Relaxed structures: PtSe2Br2

Sheets with different numbers of (100) layers were taken from layered PtSe2Br2, stacked as in the bulk. Indices refer to the conventional cell of the ordered crystal (C2/m). Each sheet stands free in vacuum, and its atoms and in-plane lattice relaxed.

PtSe2Br2 (C2/m), relaxed in rVV10 (our DFT code):
{"group": "C2/m", "cell": {"a": 14.141, "b": 3.858, "c": 4.748, "beta": 98.81}, "sites": [["Br", "4i", 0.1697, 0, 0.2628], ["Pt", "2a", 0, 0, 0], ["Se", "4i", 0.0603, 0.5, 0.7154]]}

PtSe2Br2 (C2/m), relaxed in r2SCAN+D3(BJ) (our DFT code):
{"group": "C2/m", "cell": {"a": 14.193, "b": 3.782, "c": 4.667, "beta": 98.99}, "sites": [["Br", "4i", 0.1664, 0, 0.2579], ["Pt", "2a", 0, 0, 0], ["Se", "4i", 0.0581, 0.5, 0.7156]]}

PtSe2Br2 (C2/m), relaxed in r2SCAN+rVV10 (our DFT code):
{"group": "C2/m", "cell": {"a": 14.173, "b": 3.779, "c": 4.665, "beta": 98.91}, "sites": [["Br", "4i", 0.1666, 0, 0.2578], ["Pt", "2a", 0, 0, 0], ["Se", "4i", 0.0583, 0.5, 0.7154]]}

A sheet of PtSe2Br2 (C2/m), 1 layer, relaxed in HSE06+D3 (VASP):
5
Lattice="4.6236 0 0 0 3.7799 0 0 0 17.7421" pbc="T T F"
Br 3.828 0 6.539
Se 1.441 1.89 8.064
Pt 0 0 8.871
Se 3.182 1.89 9.679
Br 0.796 0 11.204

A sheet of PtSe2Br2 (C2/m), 1 layer, relaxed in rVV10 (our DFT code):
5
Lattice="4.7292 0 0 0 3.8593 0 0 0 17.7421" pbc="T T F"
Br 3.876 0 6.495
Se 1.479 1.93 8.027
Pt 0 0 8.871
Se 3.25 1.93 9.715
Br 0.854 0 11.247

A sheet of PtSe2Br2 (C2/m), 1 layer, relaxed in r2SCAN+D3(BJ) (our DFT code):
5
Lattice="4.6603 0 0 0 3.7882 0 0 0 17.7421" pbc="T T F"
Br 3.844 0 6.531
Se 1.455 1.894 8.057
Pt 0 0 8.871
Se 3.205 1.894 9.685
Br 0.817 0 11.211

A sheet of PtSe2Br2 (C2/m), 1 layer, relaxed in r2SCAN+rVV10 (our DFT code):
5
Lattice="4.6551 0 0 0 3.7838 0 0 0 17.7421" pbc="T T F"
Br 3.834 0 6.535
Se 1.454 1.892 8.055
Pt 0 0 8.871
Se 3.201 1.892 9.687
Br 0.821 0 11.208

A sheet of PtSe2Br2 (C2/m), 2 layers, relaxed in HSE06+D3 (VASP):
10
Lattice="4.6229 0 0 0 3.7783 0 0 0 24.7274" pbc="T T F"
Br 3.88 0 6.412
Se 1.497 1.889 7.939
Pt 0.055 0 8.745
Se 3.238 1.889 9.554
Br 0.861 0 11.072
Br 2.709 1.889 13.656
Se 0.332 0 15.173
Pt 3.514 1.889 15.982
Se 2.073 0 16.788
Br 4.313 1.889 18.315

A sheet of PtSe2Br2 (C2/m), 2 layers, relaxed in rVV10 (our DFT code):
10
Lattice="4.738 0 0 0 3.8583 0 0 0 24.7274" pbc="T T F"
Br 3.884 0 6.486
Se 1.485 1.929 8.021
Pt 0.003 0 8.865
Se 3.262 1.929 9.708
Br 0.878 0 11.234
Br 2.781 1.929 13.493
Se 0.397 0 15.019
Pt 3.656 1.929 15.863
Se 2.174 0 16.706
Br 4.513 1.929 18.241

A sheet of PtSe2Br2 (C2/m), 2 layers, relaxed in r2SCAN+D3(BJ) (our DFT code):
10
Lattice="4.6632 0 0 0 3.7851 0 0 0 24.7274" pbc="T T F"
Br 3.856 0 6.515
Se 1.469 1.893 8.044
Pt 0.013 0 8.857
Se 3.221 1.893 9.672
Br 0.847 0 11.188
Br 2.754 1.893 13.539
Se 0.38 0 15.055
Pt 3.588 1.893 15.871
Se 2.132 0 16.683
Br 4.409 1.893 18.212

A sheet of PtSe2Br2 (C2/m), 2 layers, relaxed in r2SCAN+rVV10 (our DFT code):
10
Lattice="4.6601 0 0 0 3.7813 0 0 0 24.7274" pbc="T T F"
Br 3.874 0 6.514
Se 1.492 1.891 8.038
Pt 0.036 0 8.853
Se 3.242 1.891 9.671
Br 0.867 0 11.186
Br 2.731 1.891 13.541
Se 0.357 0 15.056
Pt 3.563 1.891 15.874
Se 2.107 0 16.689
Br 4.385 1.891 18.213

A sheet of PtSe2Br2 (C2/m), 3 layers, relaxed in HSE06+D3 (VASP):
15
Lattice="4.6229 0 0 0 3.7786 0 0 0 31.7126" pbc="T T F"
Br 3.896 0 6.302
Se 1.514 1.889 7.829
Pt 0.072 0 8.635
Se 3.255 1.889 9.444
Br 0.881 0 10.96
Br 2.76 1.889 13.53
Se 0.387 0 15.049
Pt 3.57 1.889 15.856
Se 2.13 0 16.664
Br 4.38 1.889 18.183
Br 1.636 0 20.753
Se 3.885 1.889 22.269
Pt 2.444 0 23.078
Se 1.003 1.889 23.884
Br 3.244 0 25.411

A sheet of PtSe2Br2 (C2/m), 3 layers, relaxed in rVV10 (our DFT code):
15
Lattice="4.7429 0 0 0 3.8578 0 0 0 31.7126" pbc="T T F"
Br 3.88 0 6.498
Se 1.48 1.929 8.033
Pt 4.739 0 8.876
Se 3.259 1.929 9.719
Br 0.875 0 11.244
Br 2.782 1.929 13.486
Se 0.4 0 15.013
Pt 3.663 1.929 15.856
Se 2.182 0 16.7
Br 4.544 1.929 18.227
Br 1.707 0 20.469
Se 4.066 1.929 21.993
Pt 2.586 0 22.837
Se 1.103 1.929 23.68
Br 3.445 0 25.215

A sheet of PtSe2Br2 (C2/m), 3 layers, relaxed in r2SCAN+D3(BJ) (our DFT code):
15
Lattice="4.6645 0 0 0 3.7844 0 0 0 31.7126" pbc="T T F"
Br 3.85 0 6.517
Se 1.463 1.892 8.046
Pt 0.007 0 8.858
Se 3.217 1.892 9.674
Br 0.843 0 11.188
Br 2.762 1.892 13.525
Se 0.392 0 15.042
Pt 3.602 1.892 15.856
Se 2.147 0 16.67
Br 4.442 1.892 18.188
Br 1.696 0 20.525
Se 3.987 1.892 22.039
Pt 2.533 0 22.855
Se 1.076 1.892 23.667
Br 3.354 0 25.196

A sheet of PtSe2Br2 (C2/m), 3 layers, relaxed in r2SCAN+rVV10 (our DFT code):
15
Lattice="4.6619 0 0 0 3.7808 0 0 0 31.7126" pbc="T T F"
Br 3.9 0 6.503
Se 1.517 1.89 8.027
Pt 0.06 0 8.842
Se 3.268 1.89 9.66
Br 0.894 0 11.174
Br 2.766 1.89 13.521
Se 0.393 0 15.039
Pt 3.6 1.89 15.856
Se 2.145 0 16.673
Br 4.434 1.89 18.191
Br 1.644 0 20.538
Se 3.932 1.89 22.053
Pt 2.478 0 22.871
Se 1.021 1.89 23.686
Br 3.3 0 25.209
